Relaxed structures from a DFT study of NH3 adsorbed on Rh(111) precovered with 3.0 CH2CHCH2 per nm²

They can include metastable forms and reference structures, such as a clean host or a free molecule. Learned potentials proposed many of the starting structures, and made any amorphous part.

A slab (C9H18NRh64), relaxed in rev-vdW-DF2 with the first 32 atoms held:
92
Lattice="10.7803 0 0 -5.3901 9.336 0 0 0 22.5" pbc="T T F"
Rh 0 1.556 6
Rh 2.695 1.556 6
Rh 5.39 1.556 6
Rh 8.085 1.556 6
Rh -1.347 3.89 6
Rh 1.347 3.89 6
Rh 4.043 3.89 6
Rh 6.738 3.89 6
Rh -2.695 6.224 6
Rh 0 6.224 6
Rh 2.695 6.224 6
Rh 5.39 6.224 6
Rh -4.043 8.558 6
Rh -1.348 8.558 6
Rh 1.348 8.558 6
Rh 4.043 8.558 6
Rh 1.347 0.778 8.2
Rh 4.043 0.778 8.2
Rh 6.738 0.778 8.2
Rh 9.433 0.778 8.2
Rh 0 3.112 8.2
Rh 2.695 3.112 8.2
Rh 5.39 3.112 8.2
Rh 8.085 3.112 8.2
Rh -1.347 5.446 8.2
Rh 1.347 5.446 8.2
Rh 4.043 5.446 8.2
Rh 6.738 5.446 8.2
Rh -2.695 7.78 8.2
Rh 0 7.78 8.2
Rh 2.695 7.78 8.2
Rh 5.39 7.78 8.2
Rh 1.345 2.337 10.345
Rh 8.076 0.009 10.398
Rh 4.044 2.346 10.377
Rh 6.741 2.324 10.361
Rh 9.423 2.339 10.383
Rh -2.692 4.674 10.372
Rh -0.015 4.67 10.374
Rh 2.694 4.677 10.384
Rh 5.386 4.659 10.371
Rh -1.345 7.018 10.361
Rh 1.35 7.006 10.396
Rh 4.023 7.004 10.36
Rh 6.726 7.009 10.37
Rh -2.699 9.332 10.384
Rh -0.008 9.331 10.4
Rh 5.39 9.33 10.377
Rh 0.01 1.557 12.505
Rh 2.676 1.582 12.499
Rh 5.378 1.569 12.506
Rh 1.323 3.886 12.5
Rh 6.722 3.903 12.499
Rh -2.706 6.224 12.494
Rh -0.02 6.227 12.505
Rh 5.389 6.232 12.493
Rh 4.037 8.556 12.506
Rh 8.09 1.577 12.636
Rh 2.692 6.21 12.645
Rh -1.377 8.566 12.646
Rh 1.339 8.565 12.613
Rh -1.346 3.907 12.729
Rh 4.043 3.877 12.729
Rh -4.072 8.566 12.734
C 8.264 2.024 14.697
C 8.589 3.453 14.717
C 4.043 4.846 14.722
C 2.955 5.826 14.706
C -3.255 8.077 14.724
C -1.86 8.522 14.706
C 3.865 3.438 14.817
C -0.873 3.98 14.814
N 1.33 8.572 14.751
C -4.381 8.943 14.816
H 7.753 4.139 14.91
H 5.049 5.244 14.911
H -3.421 7.008 14.919
H 3.676 0.206 15.099
H 1.173 0.663 15.065
H 9.067 1.382 15.097
H 2.872 3.046 15.064
H -0.049 3.302 15.066
H 2 5.436 15.097
H 1.153 7.626 15.099
H 2.236 8.894 15.1
H 0.596 9.197 15.094
H 7.287 1.813 15.154
H 4.699 2.822 15.167
H -0.739 5.009 15.162
H 3.245 6.778 15.173
H -1.183 7.79 15.171
H 5.446 8.535 15.165

A slab (C9H18NRh64), relaxed in rev-vdW-DF2 with the first 32 atoms held:
92
Lattice="10.7803 0 0 -5.3901 9.336 0 0 0 22.5" pbc="T T F"
Rh 0 1.556 6
Rh 2.695 1.556 6
Rh 5.39 1.556 6
Rh 8.085 1.556 6
Rh -1.347 3.89 6
Rh 1.347 3.89 6
Rh 4.043 3.89 6
Rh 6.738 3.89 6
Rh -2.695 6.224 6
Rh 0 6.224 6
Rh 2.695 6.224 6
Rh 5.39 6.224 6
Rh -4.043 8.558 6
Rh -1.348 8.558 6
Rh 1.348 8.558 6
Rh 4.043 8.558 6
Rh 1.347 0.778 8.2
Rh 4.043 0.778 8.2
Rh 6.738 0.778 8.2
Rh 9.433 0.778 8.2
Rh 0 3.112 8.2
Rh 2.695 3.112 8.2
Rh 5.39 3.112 8.2
Rh 8.085 3.112 8.2
Rh -1.347 5.446 8.2
Rh 1.347 5.446 8.2
Rh 4.043 5.446 8.2
Rh 6.738 5.446 8.2
Rh -2.695 7.78 8.2
Rh 0 7.78 8.2
Rh 2.695 7.78 8.2
Rh 5.39 7.78 8.2
Rh 5.388 0.007 10.342
Rh 2.681 0.004 10.37
Rh 8.09 0.005 10.383
Rh 10.761 0.002 10.36
Rh 1.339 2.333 10.376
Rh 4.036 2.344 10.397
Rh 6.746 2.336 10.374
Rh 9.422 2.342 10.397
Rh -2.693 4.666 10.36
Rh -0.004 4.673 10.384
Rh 2.702 4.672 10.36
Rh 5.386 4.672 10.385
Rh -1.35 6.995 10.369
Rh 1.344 6.99 10.378
Rh 4.043 7.01 10.398
Rh 6.722 6.988 10.383
Rh 0.005 1.569 12.504
Rh 5.38 1.55 12.505
Rh 1.356 3.886 12.507
Rh 6.748 3.883 12.5
Rh 2.675 6.24 12.5
Rh -2.71 6.254 12.503
Rh -4.059 8.564 12.505
Rh -1.353 8.574 12.502
Rh 1.306 8.561 12.492
Rh 2.686 1.549 12.619
Rh -1.339 3.917 12.628
Rh 4.045 3.898 12.623
Rh 4.023 8.58 12.632
Rh 8.056 1.566 12.733
Rh 0.001 6.245 12.726
Rh 5.401 6.216 12.739
C 8.811 1.028 14.739
C -1.119 4.344 14.69
C 4.218 4.253 14.694
C 4.602 5.665 14.737
C -0.851 5.781 14.712
C 3.737 8.939 14.695
N 2.66 1.417 14.764
C 7.486 1.544 14.799
C 5.947 6.122 14.808
C 0.45 6.35 14.814
H -1.709 6.442 14.898
H 2.553 0.43 15.017
H 6.664 0.844 14.995
H 9.636 1.707 14.98
H 6.734 5.385 15.006
H 3.807 6.377 14.978
H 2.91 8.294 15.029
H 4.992 3.566 15.075
H -0.275 3.737 15.053
H 3.231 4.065 15.141
H 1.289 5.697 15.079
H 3.537 1.773 15.156
H 1.874 1.95 15.151
H 7.318 2.553 15.185
H -2.066 4.059 15.168
H 6.156 7.12 15.202
H 0.549 7.385 15.156
H 4.689 8.678 15.176

A slab (C9H18NRh64), relaxed in rev-vdW-DF2 with the first 32 atoms held:
92
Lattice="10.7803 0 0 -5.3901 9.336 0 0 0 22.5" pbc="T T F"
Rh 0 1.556 6
Rh 2.695 1.556 6
Rh 5.39 1.556 6
Rh 8.085 1.556 6
Rh -1.347 3.89 6
Rh 1.347 3.89 6
Rh 4.043 3.89 6
Rh 6.738 3.89 6
Rh -2.695 6.224 6
Rh 0 6.224 6
Rh 2.695 6.224 6
Rh 5.39 6.224 6
Rh -4.043 8.558 6
Rh -1.348 8.558 6
Rh 1.348 8.558 6
Rh 4.043 8.558 6
Rh 1.347 0.778 8.2
Rh 4.043 0.778 8.2
Rh 6.738 0.778 8.2
Rh 9.433 0.778 8.2
Rh 0 3.112 8.2
Rh 2.695 3.112 8.2
Rh 5.39 3.112 8.2
Rh 8.085 3.112 8.2
Rh -1.347 5.446 8.2
Rh 1.347 5.446 8.2
Rh 4.043 5.446 8.2
Rh 6.738 5.446 8.2
Rh -2.695 7.78 8.2
Rh 0 7.78 8.2
Rh 2.695 7.78 8.2
Rh 5.39 7.78 8.2
Rh 8.079 4.674 10.342
Rh 5.375 -0.001 10.362
Rh 8.08 0.001 10.388
Rh 1.344 2.331 10.38
Rh 4.034 2.339 10.4
Rh 6.736 2.324 10.378
Rh 9.42 2.332 10.366
Rh 0 4.686 10.378
Rh 2.705 4.671 10.362
Rh 5.377 4.673 10.382
Rh -1.351 7.01 10.386
Rh 1.347 6.995 10.371
Rh 4.043 7.012 10.398
Rh 6.719 6.999 10.372
Rh -2.696 9.333 10.396
Rh 5.382 9.332 10.359
Rh -0.002 1.577 12.499
Rh 5.378 1.553 12.509
Rh -1.364 3.902 12.498
Rh 1.337 3.902 12.509
Rh 6.754 3.882 12.499
Rh -2.718 6.218 12.5
Rh 2.675 6.236 12.501
Rh -4.065 8.556 12.504
Rh 1.334 8.558 12.492
Rh 2.677 1.56 12.618
Rh 4.044 3.899 12.627
Rh -1.358 8.546 12.644
Rh 4.027 8.586 12.637
Rh 8.065 1.578 12.731
Rh -0.008 6.207 12.733
Rh 5.399 6.219 12.736
C 8.934 1.111 14.716
C 4.236 4.272 14.695
C 4.625 5.682 14.738
C -0.036 7.185 14.729
C -1.122 8.166 14.707
C 3.828 9.013 14.7
N 2.522 1.536 14.758
C 7.63 1.674 14.82
C -0.214 5.777 14.82
C 5.971 6.139 14.802
H -0.993 1.782 14.891
H 0.968 7.579 14.93
H 1.761 2.16 15.04
H 6.765 5.407 14.993
H 3.831 6.395 14.981
H 2.31 0.585 15.072
H 6.794 1.018 15.088
H 5.005 3.579 15.074
H 3.249 4.096 15.148
H -1.209 5.382 15.055
H -2.08 7.778 15.091
H 3.005 8.396 15.09
H 3.393 1.851 15.194
H 7.528 2.707 15.167
H 0.617 5.162 15.177
H 6.179 7.139 15.193
H 4.792 8.745 15.154
H -0.841 9.121 15.175
